Relaxed crystal structures

Bi2FeO5 (P4/nmm), relaxed in r2SCAN+U+rVV10:
{"group": "P4/nmm", "origin": 2, "cell": {"a": 5.522, "c": 8.432}, "sites": [["Bi", "2a", 0.75, 0.25, 0], ["Bi", "2c", 0.25, 0.25, 0.2894], ["Fe", "2c", 0.25, 0.25, 0.7492], ["O", "2c", 0.25, 0.25, 0.5362], ["O", "8j", 0.0077, 0.0077, 0.8237]]}

Bi2FeO5 (P21), relaxed in r2SCAN+U+rVV10:
{"group": "P2_1", "cell": {"a": 7.988, "b": 5.591, "c": 18.946, "beta": 95.92}, "sites": [["Fe", "2a", 0.0165, 0.26, 0.0691], ["Fe", "2a", 0.5156, 0.2707, 0.0644], ["Fe", "2a", 0.0564, 0.7777, 0.2266], ["Fe", "2a", 0.5508, 0.7698, 0.2274], ["Bi", "2a", 0.0877, 0.265, 0.3617], ["Bi", "2a", 0.5919, 0.2569, 0.3681], ["Bi", "2a", 0.2375, 0.756, 0.0861], ["Bi", "2a", 0.7666, 0.7718, 0.0846], ["Bi", "2a", 0.3015, 0.2729, 0.208], ["Bi", "2a", 0.7718, 0.2654, 0.2029], ["Bi", "2a", 0.3801, 0.7478, 0.428], ["Bi", "2a", 0.8673, 0.8005, 0.4552], ["O", "2a", 0.2754, 0.339, 0.0867], ["O", "2a", 0.7728, 0.1966, 0.0827], ["O", "2a", 0.3054, 0.6949, 0.2035], ["O", "2a", 0.8047, 0.8443, 0.206], ["O", "2a", 0.3423, 0.385, 0.3713], ["O", "2a", 0.8358, 0.16, 0.3535], ["O", "2a", 0.0228, 0.9641, 0.0138], ["O", "2a", 0.4773, 0.9733, 0.0155], ["O", "2a", 0.0907, 0.0452, 0.1551], ["O", "2a", 0.5203, 0.0713, 0.1671], ["O", "2a", 1.0076, 0.5756, 0.1288], ["O", "2a", 0.5871, 0.5464, 0.1379], ["O", "2a", 0.1429, 0.9665, 0.306], ["O", "2a", 0.5154, 0.9445, 0.3161], ["O", "2a", 0.0407, 0.4654, 0.271], ["O", "2a", 0.5896, 0.4523, 0.2737], ["O", "2a", 0.0795, 0.5359, 0.4393], ["O", "2a", 0.6315, 0.5627, 0.4289], ["O", "2a", 0.1302, 0.058, 0.4538], ["O", "2a", 0.598, 0.0584, 0.465]]}

Bi2FeO5 (P-1), relaxed in r2SCAN+U+rVV10:
{"group": "P-1", "cell": {"a": 5.632, "b": 5.4, "c": 14.197, "alpha": 81.05, "beta": 97.14, "gamma": 89.84}, "sites": [["Fe", "1a", 0, 0, 0], ["Fe", "1e", 0.5, 0.5, 0], ["Fe", "2i", 0.5918, 0.3726, 0.2904], ["Bi", "2i", 0.0973, 0.8802, 0.2967], ["Bi", "2i", 0.4978, 0.9309, 0.1396], ["Bi", "2i", 0.9864, 0.4572, 0.139], ["Bi", "2i", 0.2588, 0.3126, 0.4863], ["O", "2i", 0.2859, 0.213, 0.9756], ["O", "2i", 0.7859, 0.3046, 0.9769], ["O", "2i", 0.0748, 0.0372, 0.1425], ["O", "2i", 0.5756, 0.3495, 0.1446], ["O", "2i", 0.4276, 0.0524, 0.3154], ["O", "2i", 0.9229, 0.2048, 0.3139], ["O", "2i", 0.7922, 0.6894, 0.2444], ["O", "2i", 0.2948, 0.605, 0.2428], ["O", "2i", 0.0797, 0.6672, 0.4316], ["O", "2i", 0.5652, 0.4693, 0.4153]]}

Bi2FeO5 (I41/a), relaxed in r2SCAN+U+rVV10:
{"group": "I4_1/a", "origin": 2, "cell": {"a": 7.49, "c": 31.085}, "sites": [["Bi", "8c", 0, 0, 0], ["Bi", "8d", 0, 0, 0.5], ["Bi", "16f", 0.0493, 0.0234, 0.3433], ["Fe", "16f", -0.0006, 0.4828, 0.1681], ["O", "8e", 0, 0.25, 0.0506], ["O", "8e", 0, 0.25, 0.3007], ["O", "8e", 0, 0.25, 0.3901], ["O", "8e", 0, 0.25, 0.5287], ["O", "16f", 0.1794, 0.0527, 0.1229], ["O", "16f", 0.1948, 0.4597, 0.791], ["O", "16f", 0.2185, 0.0342, 0.7947]]}

Bi2FeO5 (P1), relaxed in r2SCAN+U+rVV10:
{"group": "P1", "cell": {"a": 8.143, "b": 5.593, "c": 18.888, "alpha": 90.84, "beta": 96.05, "gamma": 89.45}, "sites": [["Bi", "1a", 0.908, 0.76, 0.633], ["Bi", "1a", 0.4106, 0.7368, 0.6334], ["Bi", "1a", 0.0937, 0.2942, 0.3656], ["Bi", "1a", 0.5909, 0.2572, 0.3679], ["Fe", "1a", 0.9504, 0.274, 0.7761], ["Fe", "1a", 0.4488, 0.2683, 0.7742], ["Fe", "1a", 0.9935, 0.7708, 0.9305], ["Fe", "1a", 0.4877, 0.7706, 0.9286], ["Fe", "1a", 0.0218, 0.2741, 0.0707], ["Fe", "1a", 0.5291, 0.2722, 0.0701], ["Fe", "1a", 0.0658, 0.7863, 0.2237], ["Fe", "1a", 0.5534, 0.779, 0.2263], ["Bi", "1a", 0.1444, 0.2532, 0.547], ["Bi", "1a", 0.6479, 0.3007, 0.556], ["Bi", "1a", 0.2182, 0.8323, 0.789], ["Bi", "1a", 0.7307, 0.8265, 0.7881], ["Bi", "1a", 0.2705, 0.3269, 0.9185], ["Bi", "1a", 0.7688, 0.3259, 0.9237], ["Bi", "1a", 0.313, 0.8275, 0.0807], ["Bi", "1a", 0.8069, 0.8259, 0.0766], ["Bi", "1a", 0.321, 0.3324, 0.2019], ["Bi", "1a", 0.8314, 0.346, 0.2136], ["Bi", "1a", 0.387, 0.7548, 0.45], ["Bi", "1a", 0.8713, 0.8169, 0.4371], ["O", "1a", 0.1626, 0.7964, 0.6528], ["O", "1a", 0.6537, 0.7003, 0.6069], ["O", "1a", 0.1861, 0.2173, 0.7737], ["O", "1a", 0.6951, 0.2293, 0.8029], ["O", "1a", 0.2303, 0.7315, 0.9371], ["O", "1a", 0.7211, 0.7309, 0.9104], ["O", "1a", 0.262, 0.2373, 0.0735], ["O", "1a", 0.7685, 0.2419, 0.0909], ["O", "1a", 0.2984, 0.7244, 0.2195], ["O", "1a", 0.7905, 0.7355, 0.1989], ["O", "1a", 0.3444, 0.3738, 0.3699], ["O", "1a", 0.8469, 0.1828, 0.3768], ["O", "1a", 0.9055, 0.467, 0.5652], ["O", "1a", 0.9112, 0.9804, 0.542], ["O", "1a", 0.3838, 0.4984, 0.5394], ["O", "1a", 0.3795, -0.0198, 0.5522], ["O", "1a", 0.8495, 0.045, 0.6973], ["O", "1a", 0.9148, 0.5702, 0.7272], ["O", "1a", 0.4493, 0.9366, 0.7267], ["O", "1a", 0.4376, 0.421, 0.6849], ["O", "1a", 0.9737, 0.4543, 0.8691], ["O", "1a", 0.9677, 0.9586, 0.8406], ["O", "1a", 0.4167, 0.5169, 0.8458], ["O", "1a", 0.4219, 0.0237, 0.8606], ["O", "1a", 0.9538, 0.0385, 0.9931], ["O", "1a", 0.9568, 0.5415, 0.0093], ["O", "1a", 0.5037, 0.9653, 0.0143], ["O", "1a", 0.4979, 0.4617, 0.9854], ["O", "1a", 0.0462, 0.4659, 0.1611], ["O", "1a", 0.0345, 0.9595, 0.1326], ["O", "1a", 0.498, 0.5268, 0.1394], ["O", "1a", 0.501, 0.0236, 0.1539], ["O", "1a", 0.083, 0.0883, 0.2748], ["O", "1a", -0.0015, 0.5737, 0.3031], ["O", "1a", 0.5471, 0.9436, 0.3142], ["O", "1a", 0.5888, 0.4552, 0.2763], ["O", "1a", 0.0955, 0.5163, 0.456], ["O", "1a", 0.1297, 1.0278, 0.4443], ["O", "1a", 0.6338, 0.5171, 0.4535], ["O", "1a", 0.6088, 0.0322, 0.4579]]}

Bi2FeO5 (P1), relaxed in r2SCAN+U+rVV10:
{"group": "P1", "cell": {"a": 5.475, "b": 5.477, "c": 21.122, "alpha": 90.12, "beta": 97.43, "gamma": 90.24}, "sites": [["Bi", "1a", 0, 0, 0], ["Bi", "1a", 0.004, 0.506, 0.1203], ["Bi", "1a", 0.1264, 0.9363, 0.2589], ["Bi", "1a", 0.1744, 0.4875, 0.3626], ["Bi", "1a", 0.2918, 0.4887, 0.5598], ["Bi", "1a", 0.3897, 0.4939, 0.7533], ["Bi", "1a", 0.4249, 0.9411, 0.8571], ["Bi", "1a", 0.4385, 0.5038, 0.9955], ["Bi", "1a", 0.5633, 0.0137, 0.1179], ["Bi", "1a", 0.6814, 0.9936, 0.3622], ["Bi", "1a", 0.7698, 0.9842, 0.5601], ["Bi", "1a", 0.873, 0.0053, 0.7537], ["Fe", "1a", 0.2266, 0.9499, 0.4611], ["Fe", "1a", 0.3212, 0.9449, 0.6483], ["Fe", "1a", 0.6283, 0.4414, 0.2543], ["Fe", "1a", 0.7305, 0.4413, 0.4607], ["Fe", "1a", 0.8312, 0.4448, 0.6489], ["Fe", "1a", 0.9388, 0.4481, 0.8604], ["O", "1a", 0.0162, 0.9444, 0.1649], ["O", "1a", 0.0255, 0.1326, 0.6517], ["O", "1a", 0.0465, 0.4515, 0.9454], ["O", "1a", 0.1267, 0.7095, 0.8213], ["O", "1a", 0.1356, 0.629, 0.6531], ["O", "1a", 0.185, 0.2202, 0.8208], ["O", "1a", 0.2064, 0.9041, 0.5505], ["O", "1a", 0.253, 0.9069, 0.3684], ["O", "1a", 0.2573, 0.7397, 0.0569], ["O", "1a", 0.2749, 0.233, 0.0575], ["O", "1a", 0.3162, 0.6018, 0.2667], ["O", "1a", 0.4174, 0.9478, 0.9512], ["O", "1a", 0.4437, 0.9081, 0.743], ["O", "1a", 0.4595, 0.1196, 0.2673], ["O", "1a", 0.4924, 0.6711, 0.4759], ["O", "1a", 0.4997, 0.1803, 0.4768], ["O", "1a", 0.5411, 0.205, 0.6259], ["O", "1a", 0.5933, 0.708, 0.6268], ["O", "1a", 0.608, 0.4089, 0.3751], ["O", "1a", 0.6137, 0.6113, 0.8461], ["O", "1a", 0.6552, 0.4322, 0.1688], ["O", "1a", 0.7474, 0.1262, 0.8465], ["O", "1a", 0.7606, 0.7419, 0.0589], ["O", "1a", 0.7771, 0.2327, 0.0582], ["O", "1a", 0.7949, 0.406, 0.7389], ["O", "1a", 0.8479, 0.4182, 0.5482], ["O", "1a", 0.8554, 0.7052, 0.2931], ["O", "1a", 0.918, 0.2167, 0.2942], ["O", "1a", 0.9616, 0.6776, 0.4443], ["O", "1a", 0.9686, 0.1909, 0.4452]]}

Bi2FeO5 (P21), relaxed in r2SCAN+U+rVV10:
{"group": "P2_1", "cell": {"a": 5.382, "b": 5.395, "c": 22.465, "beta": 97.28}, "sites": [["O", "2a", 0.6547, 0.962, 1.0046], ["Bi", "2a", 0.7565, 0.5527, -0.0028], ["Bi", "2a", 0.7945, -0.0036, 0.1012], ["Fe", "2a", 0.3032, 0.5016, 0.1061], ["O", "2a", 1.0003, 0.288, 0.0689], ["O", "2a", 0.0913, 0.7763, 0.0713], ["O", "2a", 0.6323, 0.6462, 0.1042], ["O", "2a", 0.4527, 0.1672, 0.1012], ["O", "2a", 0.9082, 0.0156, 0.1909], ["O", "2a", 0.273, 0.49, 0.1874], ["Bi", "2a", 0.8922, 0.5608, 0.2287], ["Bi", "2a", 0.3513, 0.0795, 0.2271], ["Fe", "2a", 0.9019, 0.0468, 0.3165], ["Fe", "2a", 0.4298, 0.5572, 0.3164], ["O", "2a", 0.1541, 0.2933, 0.2918], ["O", "2a", 0.1497, 0.7928, 0.2908], ["O", "2a", 0.6506, 0.7979, 0.2855], ["O", "2a", 0.6479, 0.2988, 0.286], ["O", "2a", 0.9011, 0.0292, 0.3984], ["O", "2a", 0.5175, 0.547, 0.3979], ["Bi", "2a", 0.9386, 0.639, 0.4417], ["Bi", "2a", 0.4946, 0.1304, 0.4415], ["O", "2a", 0.2668, 0.3498, 0.4994], ["O", "2a", 0.2357, 0.8492, 0.5003]]}

Bi2FeO5 (Cmc21), relaxed in r2SCAN+U+rVV10:
{"group": "Cmc2_1", "cell": {"a": 15.766, "b": 5.329, "c": 5.325}, "sites": [["Bi", "8b", 0.168, 0.2316, 0.25], ["Fe", "4a", 0, 0.6866, 0.2485], ["O", "4a", 0, 0.6201, 0.5887], ["O", "8b", 0.1032, 0.8026, 0.1929], ["O", "8b", 0.2511, 0.0032, 0.9869]]}

Bi2FeO5 (P1), relaxed in r2SCAN+U+rVV10:
{"group": "P1", "cell": {"a": 5.41, "b": 5.41, "c": 21.976, "alpha": 89.26, "beta": 96.83, "gamma": 90.02}, "sites": [["Bi", "1a", 0, 0, 0], ["Bi", "1a", 0.4426, 0.506, 0.9987], ["Bi", "1a", -0.0024, 0.473, 0.1184], ["Bi", "1a", 0.5427, -0.0206, 0.116], ["Bi", "1a", 0.1066, 0.916, 0.2546], ["Bi", "1a", 0.1611, 0.4613, 0.3577], ["Bi", "1a", 0.6611, 0.9645, 0.3574], ["Bi", "1a", 0.2603, 0.447, 0.5499], ["Bi", "1a", 0.7509, 0.9527, 0.551], ["Bi", "1a", 0.3043, 0.8927, 0.6517], ["Bi", "1a", 0.3973, 0.4475, 0.7841], ["Bi", "1a", 0.8569, 0.9657, 0.7828], ["Fe", "1a", 0.6161, 0.4198, 0.2503], ["Fe", "1a", 0.208, 0.9139, 0.4558], ["Fe", "1a", 0.7111, 0.408, 0.457], ["Fe", "1a", 0.8034, 0.3968, 0.6569], ["Fe", "1a", 0.4016, 0.9295, 0.8734], ["Fe", "1a", 0.9311, 0.4387, 0.8736], ["O", "1a", 0.2453, 0.7201, 0.0601], ["O", "1a", 0.2643, 0.2158, 0.06], ["O", "1a", 0.7435, 0.7146, 0.0611], ["O", "1a", 0.7661, 0.2104, 0.0607], ["O", "1a", 0.0172, 0.9371, 0.1644], ["O", "1a", 0.6374, 0.4239, 0.1693], ["O", "1a", 0.3078, 0.5853, 0.2687], ["O", "1a", 0.4391, 0.1045, 0.2698], ["O", "1a", 0.8397, 0.6836, 0.2906], ["O", "1a", 0.9008, 0.1942, 0.2915], ["O", "1a", 0.234, 0.8794, 0.3676], ["O", "1a", 0.5949, 0.3861, 0.3749], ["O", "1a", 0.4845, 0.6531, 0.4724], ["O", "1a", 0.4616, 0.1639, 0.4732], ["O", "1a", 0.9603, 0.6316, 0.4435], ["O", "1a", 0.933, 0.1416, 0.4431], ["O", "1a", 0.1824, 0.8714, 0.5467], ["O", "1a", 0.8282, 0.3755, 0.54], ["O", "1a", 0.5123, 0.1791, 0.6183], ["O", "1a", 0.5836, 0.6674, 0.6203], ["O", "1a", 0.1221, 0.5516, 0.646], ["O", "1a", 0.9666, 0.0702, 0.6452], ["O", "1a", 0.4031, 0.904, 0.7431], ["O", "1a", 0.7816, 0.3779, 0.7399], ["O", "1a", 0.6527, 0.178, 0.8466], ["O", "1a", 0.6511, 0.6777, 0.8459], ["O", "1a", 0.1526, 0.6815, 0.841], ["O", "1a", 0.1474, 0.1815, 0.8409], ["O", "1a", 0.4006, 0.9114, 0.956], ["O", "1a", 0.0139, 0.4181, 0.9563]]}

Bi2FeO5 (P1), relaxed in r2SCAN+U+rVV10:
{"group": "P1", "cell": {"a": 8.049, "b": 5.638, "c": 18.927, "alpha": 91.02, "beta": 96.22, "gamma": 89.71}, "sites": [["Bi", "1a", 0.908, 0.76, 0.63], ["Fe", "1a", 0.4258, 0.7424, 0.634], ["Bi", "1a", 0.0978, 0.2858, 0.3788], ["Fe", "1a", 0.5976, 0.2757, 0.3789], ["Fe", "1a", 0.9574, 0.2503, 0.7832], ["Bi", "1a", 0.4503, 0.2589, 0.7801], ["Fe", "1a", 0.9935, 0.7667, 0.9296], ["Fe", "1a", 0.4986, 0.7728, 0.9331], ["Fe", "1a", 0.0318, 0.2615, 0.0797], ["Fe", "1a", 0.5323, 0.265, 0.0793], ["Fe", "1a", 0.0665, 0.7714, 0.2311], ["Bi", "1a", 0.5646, 0.7625, 0.2356], ["Bi", "1a", 0.1696, 0.2586, 0.5571], ["Bi", "1a", 0.6507, 0.2862, 0.5532], ["Bi", "1a", 0.2123, 0.7708, 0.7671], ["Bi", "1a", 0.744, 0.7628, 0.7779], ["Bi", "1a", 0.2743, 0.3209, 0.9333], ["Bi", "1a", 0.7779, 0.3192, 0.9312], ["Bi", "1a", 0.3006, 0.8184, 0.0743], ["Bi", "1a", 0.8144, 0.8145, 0.0752], ["Bi", "1a", 0.3224, 0.3116, 0.2318], ["Bi", "1a", 0.8497, 0.3075, 0.2256], ["Bi", "1a", 0.3759, 0.7592, 0.4626], ["Bi", "1a", 0.8273, 0.8395, 0.4331], ["O", "1a", 0.1637, 0.8251, 0.65], ["O", "1a", 0.6629, 0.6647, 0.6473], ["O", "1a", 0.1913, 0.1834, 0.7823], ["O", "1a", 0.7066, 0.3224, 0.8006], ["O", "1a", 0.2393, 0.7351, 0.9515], ["O", "1a", 0.7308, 0.7065, 0.9206], ["O", "1a", 0.2668, 0.2132, 0.0625], ["O", "1a", 0.7751, 0.2226, 0.0977], ["O", "1a", 0.3055, 0.7033, 0.2491], ["O", "1a", 0.8057, 0.7194, 0.2025], ["O", "1a", 0.3473, 0.3098, 0.3566], ["O", "1a", 0.8492, 0.2132, 0.3929], ["O", "1a", 0.9132, 0.4612, 0.569], ["O", "1a", 0.8773, 0.9818, 0.5438], ["O", "1a", 0.393, 0.5051, 0.555], ["O", "1a", 0.4069, 0.9765, 0.5613], ["O", "1a", 0.8602, 0.0279, 0.7061], ["O", "1a", 0.9531, 0.5643, 0.7327], ["O", "1a", 0.4572, 0.9381, 0.7263], ["O", "1a", 0.366, 0.4927, 0.7024], ["O", "1a", 0.9887, 0.4495, 0.8747], ["O", "1a", 0.9494, 0.959, 0.846], ["O", "1a", 0.4053, 0.5351, 0.8544], ["O", "1a", 0.4666, 0.0594, 0.8767], ["O", "1a", 0.9612, 0.0152, 1.001], ["O", "1a", 0.9681, 0.5179, 0.0148], ["O", "1a", 0.5212, 0.9503, 0.0234], ["O", "1a", 0.5095, 0.4555, 0.9943], ["O", "1a", 0.0619, 0.445, 0.1703], ["O", "1a", 0.0501, 0.9429, 0.1397], ["O", "1a", 0.4848, 0.5173, 0.1482], ["O", "1a", 0.4886, 0.0236, 0.1625], ["O", "1a", 0.0657, 0.0703, 0.2835], ["O", "1a", 0.0031, 0.546, 0.3067], ["O", "1a", 0.6167, 0.9519, 0.3256], ["O", "1a", 0.5989, 0.4314, 0.286], ["O", "1a", 0.1261, 0.5149, 0.4651], ["O", "1a", 0.144, 1.0291, 0.4572], ["O", "1a", 0.6257, 0.5199, 0.4576], ["O", "1a", 0.6013, 0.0423, 0.4562]]}

Bi2FeO5 (Pnnm), relaxed in r2SCAN+U+rVV10:
{"group": "Pnnm", "cell": {"a": 11.784, "b": 11.853, "c": 6.269}, "sites": [["Bi", "4g", 0.0902, 0.2303, 0], ["Bi", "4g", 0.2282, 0.5792, 0], ["Bi", "4g", 0.2337, 0.8864, 0], ["Bi", "4g", 0.383, 0.255, 0], ["Fe", "4e", 0, 0, 0.2503], ["Fe", "4f", 0, 0.5, 0.2544], ["O", "4g", 0.0434, 0.6055, 0], ["O", "4g", 0.1112, 0.0324, 0], ["O", "4g", 0.3886, 0.503, 0], ["O", "4g", 0.49, 0.1109, 0], ["O", "8h", 0.0305, 0.8378, 0.228], ["O", "8h", 0.1671, 0.4627, 0.236], ["O", "8h", 0.2413, 0.2015, 0.272]]}

Bi3Fe2SbO10 (Pnnm), relaxed in r2SCAN+U+rVV10:
{"group": "Pnnm", "cell": {"a": 11.488, "b": 11.782, "c": 6.251}, "sites": [["Bi", "4g", 0.09, 0.227, 0], ["Sb", "4g", 0.2266, 0.5767, 0], ["Bi", "4g", 0.234, 0.8826, 0], ["Bi", "4g", 0.379, 0.2507, 0], ["Fe", "4e", 0, 0, 0.2536], ["Fe", "4f", 0, 0.5, 0.2514], ["O", "4g", 0.0489, 0.6064, 0], ["O", "4g", 0.1119, 0.0327, 0], ["O", "4g", 0.3845, 0.51, 0], ["O", "4g", 0.4953, 0.1114, 0], ["O", "8h", 0.037, 0.8382, 0.2255], ["O", "8h", 0.1712, 0.465, 0.2244], ["O", "8h", 0.2427, 0.1923, 0.2822]]}

Bi3Fe2SbO10 (P21), relaxed in r2SCAN+U+rVV10:
{"group": "P2_1", "cell": {"a": 7.826, "b": 5.57, "c": 18.67, "beta": 95.87}, "sites": [["Fe", "2a", 0.018, 0.26, 0.07], ["Fe", "2a", 0.5151, 0.2695, 0.0663], ["Fe", "2a", 0.0572, 0.7763, 0.2331], ["Fe", "2a", 0.5558, 0.7701, 0.2334], ["Sb", "2a", 0.0896, 0.268, 0.3674], ["Sb", "2a", 0.5933, 0.2615, 0.3715], ["Bi", "2a", 0.2447, 0.7611, 0.0904], ["Bi", "2a", 0.7672, 0.7652, 0.0856], ["Bi", "2a", 0.3016, 0.2726, 0.2141], ["Bi", "2a", 0.7766, 0.2616, 0.2066], ["Bi", "2a", 0.3733, 0.7457, 0.428], ["Bi", "2a", 0.8645, 0.797, 0.4509], ["O", "2a", 0.2742, 0.3428, 0.0883], ["O", "2a", 0.7727, 0.1925, 0.0855], ["O", "2a", 0.3057, 0.6965, 0.2107], ["O", "2a", 0.8044, 0.8428, 0.2126], ["O", "2a", 0.3435, 0.3625, 0.3739], ["O", "2a", 0.84, 0.1974, 0.3659], ["O", "2a", 0.0305, 0.9637, 0.0139], ["O", "2a", 0.4679, 0.9803, 0.0129], ["O", "2a", 0.0885, 0.0438, 0.1584], ["O", "2a", 0.5184, 0.0682, 0.1685], ["O", "2a", 1.0052, 0.5718, 0.1332], ["O", "2a", 0.5868, 0.5461, 0.142], ["O", "2a", 0.1325, 0.9857, 0.3113], ["O", "2a", 0.5293, 0.964, 0.3199], ["O", "2a", 0.0457, 0.4679, 0.2824], ["O", "2a", 0.5895, 0.4455, 0.2809], ["O", "2a", 0.0887, 0.5328, 0.4394], ["O", "2a", 0.6279, 0.5534, 0.4292], ["O", "2a", 0.1303, 0.0648, 0.4541], ["O", "2a", 0.5984, 0.0673, 0.4622]]}
